Relaxed structures from a DFT study of the aqueous equilibrium [WO(OH)4(H2O)]⁻ ⇌ [WO(OH)5]²⁻ + H⁺

They can include metastable forms and fragments. Learned potentials proposed many of the starting structures.

A dissolved species (5 H, 6 O and 1 W atoms, charge -2, doublet), relaxed in B3LYP-D4 in a continuum of water:
12
pbc="F F F"
W -0.476 0.042 -0.218
O -0.503 -1.239 1.435
O -0.154 1.339 -1.735
O 1.582 0.144 0.312
O -2.208 -0.259 -0.398
O 0.218 -1.406 -1.459
O -0.62 1.703 0.954
H 0.4 -1.324 1.771
H 0.141 0.91 -2.553
H 1.75 0.816 0.987
H 0.449 -2.227 -0.997
H -0.579 1.502 1.901

A dissolved species (3 H, 5 O and 1 W atoms, charge -2, doublet), relaxed in B3LYP-D4 in a continuum of water:
9
pbc="F F F"
W -0.242 -0.097 -0.314
O 0.711 -0.148 1.459
O 1.245 1.238 -0.827
O -1.655 -1.283 0.622
O 0.195 -1.321 -1.546
O -1.523 1.149 -0.65
H 1.507 0.407 1.464
H 1.058 1.754 -1.625
H -1.295 -1.701 1.417

A dissolved species (5 H, 6 O and 1 W atoms, charge -2, doublet), relaxed in B3LYP-D4 in a continuum of water:
12
pbc="F F F"
W 0.101 -0.376 -0.29
O -1.537 0.133 -1.362
O 1.704 -0.671 1.02
O -0.251 1.257 1.027
O 0.655 -1.795 -1.185
O -1.176 -1.34 0.975
O 1.094 1.056 -1.326
H 1.933 1.312 -0.914
H 1.692 0.033 1.682
H -0.775 0.98 1.791
H -1.358 0.789 -2.053
H -2.082 -1.378 0.634

A dissolved species (5 H, 6 O and 1 W atoms, charge -2, doublet), relaxed in B3LYP-D4 in a continuum of water:
12
pbc="F F F"
W 0.349 0.132 -0.298
O -1.264 -0.453 0.957
O 1.542 0.451 -1.561
O 1.267 -1.495 0.52
O 1.176 1.147 1.245
O -0.691 -1.053 -1.669
O -0.902 1.687 -0.675
H -1.08 -1.286 1.414
H 0.951 -2.33 0.144
H 0.878 2.063 1.354
H -1.51 -1.359 -1.256
H -0.716 2.496 -0.174

A dissolved species (5 H, 6 O and 1 W atoms, charge -2, doublet), relaxed in B3LYP-D4 in a continuum of water:
12
pbc="F F F"
W 0.23 -0.429 -0.217
O -1.309 0.062 -1.508
O 1.497 -0.551 1.341
O -0.787 1.123 0.853
O 0.835 -1.651 -1.339
O -0.958 -1.704 0.854
O 1.425 1.082 -0.909
H 0.976 1.658 -1.545
H 2.235 0.074 1.281
H -0.398 1.259 1.729
H -1.86 0.753 -1.114
H -1.886 -1.676 0.575

A dissolved species (5 H, 6 O and 1 W atoms, charge -2, doublet), relaxed in B3LYP-D4 in a continuum of water:
12
pbc="F F F"
W 0.407 -0.139 0.026
O -0.41 -1.496 -1.274
O -1.51 -0.056 0.881
O -0.456 1.495 -0.965
O 0.788 -1.703 1.228
O 1.901 0.078 -0.894
O 0.99 1.021 1.61
H 0.673 1.934 1.545
H -0.997 -1.087 -1.928
H 0.163 1.859 -1.613
H -2.067 0.652 0.529
H 0.519 -2.556 0.853

A dissolved species with 12 outer waters (29 H, 18 O and 1 W atoms, charge -2, doublet), relaxed in B3LYP-D4 in a continuum of water:
48
pbc="F F F"
W 0.08 -0.775 0.081
O -1.363 -0.17 -1.165
O 1.442 -0.99 1.612
O -0.316 1.12 1.112
O 0.42 -2.338 -0.644
O -1.366 -1.449 1.365
O 1.445 0.337 -0.933
H 2.284 0.422 -0.445
H 1.023 -1.019 2.493
H -0.606 0.956 2.02
H -1.155 0.246 -2.03
H -2.278 -1.37 1.043
O 3.421 0.831 1.324
H 2.741 0.138 1.528
H 2.912 1.666 1.395
O 1.595 3.043 -1.445
H 1.623 3.286 -0.494
H 1.494 2.062 -1.391
O -2.176 2.713 0.089
H -2.216 3.47 0.692
H -1.48 2.102 0.486
O -0.907 -4.032 2.129
H -1.096 -3.106 1.832
H -1.773 -4.391 2.369
O -0.506 -0.96 3.87
H -0.532 -1.8 4.351
H -0.959 -1.149 3.007
O 1.656 0.084 -3.592
H 1.656 0.148 -2.598
H 2.357 0.687 -3.882
O -3.561 -1.596 -0.876
H -4.267 -1.327 -1.481
H -2.79 -0.985 -1.067
O -0.98 3.482 -2.293
H -1.47 3.237 -1.471
H -0.033 3.423 -2.013
O 1.549 2.959 1.331
H 1.316 3.561 2.052
H 0.808 2.272 1.286
O 3.11 -3.087 1.353
H 3.79 -2.95 2.028
H 2.491 -2.314 1.46
O -1.877 -3.803 -1.415
H -1.04 -3.357 -1.164
H -2.555 -3.11 -1.263
O -0.951 1.064 -3.658
H -0.004 0.81 -3.738
H -0.954 1.962 -3.248

A dissolved species with 12 outer waters (29 H, 18 O and 1 W atoms, charge -2, doublet), relaxed in B3LYP-D4 in a continuum of water:
48
pbc="F F F"
W -0.363 -0.252 0.23
O -2.01 0.376 -0.782
O 1.164 -0.585 1.58
O -0.579 1.559 1.363
O -0.008 -1.723 -0.689
O -1.642 -1.076 1.572
O 0.781 0.972 -0.906
H 1.721 0.719 -0.975
H 1.591 0.245 1.862
H -1.198 1.477 2.108
H -1.815 1.06 -1.453
H -2.522 -1.217 1.189
O 3.319 -1.874 0.699
H 2.48 -1.449 1.042
H 3.054 -2.761 0.413
O -3.899 -1.433 -1.387
H -4.21 -1.266 -2.289
H -3.211 -0.732 -1.216
O 1.479 -1.694 -2.972
H 0.903 -1.768 -2.17
H 1.742 -2.604 -3.176
O 3.36 -0.245 -1.528
H 3.431 -0.832 -0.736
H 2.78 -0.755 -2.141
O -0.824 2.578 -2.332
H -0.103 2.014 -1.949
H -1.066 3.143 -1.564
O -1.331 3.797 0.145
H -1.032 2.962 0.617
H -0.66 4.461 0.361
O -3.972 1.522 0.744
H -4.775 1.019 0.54
H -3.265 1.1 0.188
O -2.818 0.804 3.216
H -3.343 1.134 2.453
H -2.357 0.029 2.817
O 0.775 -2.198 3.698
H 0.919 -1.589 2.922
H 1.666 -2.468 3.963
O 5.783 0.427 -2.602
H 4.914 0.145 -2.22
H 6.241 -0.401 -2.81
O 1.828 2.201 2.253
H 2.31 2.54 1.484
H 0.892 2.057 1.922
O -2.066 -3.547 -1.188
H -1.28 -2.988 -1.002
H -2.783 -2.882 -1.295

A dissolved species with 12 outer waters (29 H, 18 O and 1 W atoms, charge -2, doublet), relaxed in B3LYP-D4 in a continuum of water:
48
pbc="F F F"
W 0.026 -1.632 -2.391
O -0.71 -1.934 -4.239
O 0.604 -1.052 -0.449
O -1.141 0.137 -2.207
O 1.032 -3.061 -2.17
O -1.703 -2.514 -1.718
O 1.35 -0.386 -3.273
H 1.771 0.26 -2.669
H 0.418 -0.114 -0.291
H -1.861 0.053 -1.557
H -0.213 -1.473 -4.932
H -2.17 -1.996 -1.038
O -2.011 1.407 -4.321
H -1.708 0.901 -3.497
H -2.643 0.817 -4.757
O 2.654 1.432 -1.446
H 3.014 0.64 -0.988
H 1.883 1.679 -0.891
O 2.058 0.913 2.584
H 2.88 0.422 2.438
H 2.19 1.442 3.412
O 3.219 -1.035 -0.24
H 3.454 -1.055 0.699
H 2.21 -1.104 -0.267
O 0.646 1.995 0.452
H -0.28 1.803 0.715
H 1.18 1.664 1.208
O 2.063 2.358 4.889
H 2.779 2.201 5.524
H 1.254 1.994 5.317
O -1.703 -5.127 -1.234
H -2.625 -5.407 -1.323
H -1.72 -4.141 -1.411
O -1.825 1.206 1.55
H -2.358 1.893 1.977
H -1.365 0.721 2.289
O 0.554 1.034 -5.444
H 0.9 0.511 -4.673
H -0.369 1.229 -5.171
O -0.313 1.259 5.852
H -0.259 0.737 6.669
H -1.031 1.893 6.008
O -0.395 -0.145 3.398
H 0.504 0.09 3.075
H -0.445 0.286 4.278
O -3.086 -0.574 -0.08
H -2.702 0.084 0.55
H -4.009 -0.31 -0.206

A dissolved species with 12 outer waters (29 H, 18 O and 1 W atoms, charge -2, doublet), relaxed in B3LYP-D4 in a continuum of water:
48
pbc="F F F"
W 0.314 -0.067 -0.068
O -1.23 0.61 -1.227
O 1.732 -0.41 1.357
O 0.095 1.794 0.992
O 0.593 -1.596 -0.92
O -1.06 -0.766 1.267
O 1.554 1.062 -1.18
H 2.511 0.902 -1.049
H 2.319 0.353 1.494
H -0.524 1.74 1.736
H -0.943 1.27 -1.884
H -1.916 -1.053 0.876
O -3.209 1.992 -0.033
H -2.528 1.422 -0.487
H -4.056 1.763 -0.443
O 3.261 -2.363 -1.147
H 3.352 -2.598 -0.194
H 2.308 -2.121 -1.208
O -2.479 1.194 2.587
H -2.86 1.551 1.756
H -1.954 0.427 2.257
O 0.207 2.89 -2.632
H -0.232 3.36 -1.888
H 0.828 2.271 -2.169
O -0.339 -2.515 3.164
H -1.141 -2.667 3.684
H -0.616 -1.865 2.46
O 3.095 -2.672 1.607
H 2.583 -1.81 1.571
H 3.886 -2.473 2.13
O 4.262 0.204 -0.956
H 4.772 0.41 -1.753
H 3.97 -0.735 -1.075
O -0.992 3.876 -0.271
H -1.91 3.55 -0.319
H -0.53 3.126 0.208
O -0.838 -3.297 -2.452
H -0.394 -3.37 -3.311
H -0.245 -2.719 -1.907
O 2.54 2.458 1.798
H 2.509 2.602 2.755
H 1.59 2.273 1.535
O -2.793 -1.292 -2.31
H -2.2 -0.562 -1.985
H -2.177 -2.044 -2.458
O -3.564 -1.642 0.286
H -4.173 -0.916 0.491
H -3.379 -1.551 -0.684

A dissolved species with 12 outer waters (29 H, 18 O and 1 W atoms, charge -2, doublet), relaxed in B3LYP-D4 in a continuum of water:
48
pbc="F F F"
W 2.593 0.53 -0.903
O 2.724 1.715 -2.568
O 2.062 -0.428 0.795
O 0.731 1.649 -0.545
O 4.019 -0.45 -1.207
O 1.288 -0.655 -1.964
O 3.407 2.069 0.105
H 3.293 2.018 1.066
H 1.924 0.122 1.588
H -0.024 1.036 -0.496
H 3.162 2.565 -2.41
H 0.468 -0.828 -1.464
O -2.361 -2.646 3.28
H -3.086 -2.537 3.916
H -2.764 -3.108 2.528
O -1.162 -0.291 2.407
H -1.581 -1.105 2.768
H -1.876 0.389 2.405
O 1.168 1.029 3.19
H 0.355 0.5 3.026
H 0.999 1.862 2.688
O -3.259 1.515 2.266
H -3.164 2.034 1.453
H -3.916 0.817 2.046
O -1.108 -0.645 -0.36
H -2.062 -0.718 -0.588
H -1.085 -0.581 0.623
O 0.63 3.196 1.553
H 0.645 2.608 0.724
H -0.295 3.461 1.66
O -4.83 -0.711 1.707
H -4.48 -1.414 2.279
H -5.791 -0.729 1.842
O 2.317 -2.959 -2.706
H 1.899 -2.081 -2.438
H 1.58 -3.502 -3.021
O 3.439 0.478 -4.823
H 3.163 0.963 -3.996
H 2.79 0.74 -5.491
O -3.843 -0.831 -0.896
H -4.249 -0.851 0.001
H -4.079 -1.682 -1.296
O -0.028 3.519 -2.261
H 0.275 2.799 -1.628
H 0.559 3.423 -3.025
O 3.445 -3.897 -0.379
H 3.096 -4.787 -0.23
H 3.016 -3.597 -1.219

A dissolved species with 12 outer waters (29 H, 18 O and 1 W atoms, charge -2, doublet), relaxed in B3LYP-D4 in a continuum of water:
48
pbc="F F F"
W -0.006 -0.605 0.038
O -1.373 -0.272 -1.41
O 1.042 -0.702 1.803
O -0.825 1.17 0.959
O 0.937 -1.827 -0.817
O -1.439 -1.688 0.914
O 1.303 0.883 -0.64
H 1.072 1.762 -0.307
H 1.307 0.18 2.115
H -1.629 0.986 1.469
H -1.202 0.497 -1.99
H -1.098 -2.283 1.618
O 3.349 -1.965 1.718
H 3.754 -1.934 2.597
H 2.464 -1.49 1.81
O 1.702 -4.004 0.757
H 1.365 -3.359 0.096
H 2.422 -3.488 1.183
O -3.47 -0.265 1.9
H -3.998 -0.788 2.52
H -2.736 -0.87 1.593
O -0.326 -3.667 2.618
H 0.093 -3.259 3.39
H 0.42 -3.83 1.987
O 3.904 0.188 -0.129
H 3.83 -0.556 0.501
H 2.966 0.457 -0.296
O 1.046 2.212 2.55
H 1.668 2.659 1.958
H 0.308 1.896 1.954
O 1.844 -1.627 -3.44
H 1.541 -1.787 -2.519
H 1.835 -0.647 -3.503
O 1.645 1.175 -3.227
H 1.572 1.082 -2.226
H 2.417 1.738 -3.385
O -0.997 2.084 -3.094
H -0.048 1.885 -3.244
H -1.023 2.595 -2.254
O -3.986 0.085 -0.835
H -3.995 -0.032 0.14
H -3.034 -0.086 -1.071
O -1.323 3.222 -0.594
H -1.123 2.455 0.032
H -0.904 4.005 -0.208
O -4.063 2.857 -1.1
H -4.08 1.873 -1.021
H -3.127 3.086 -0.911
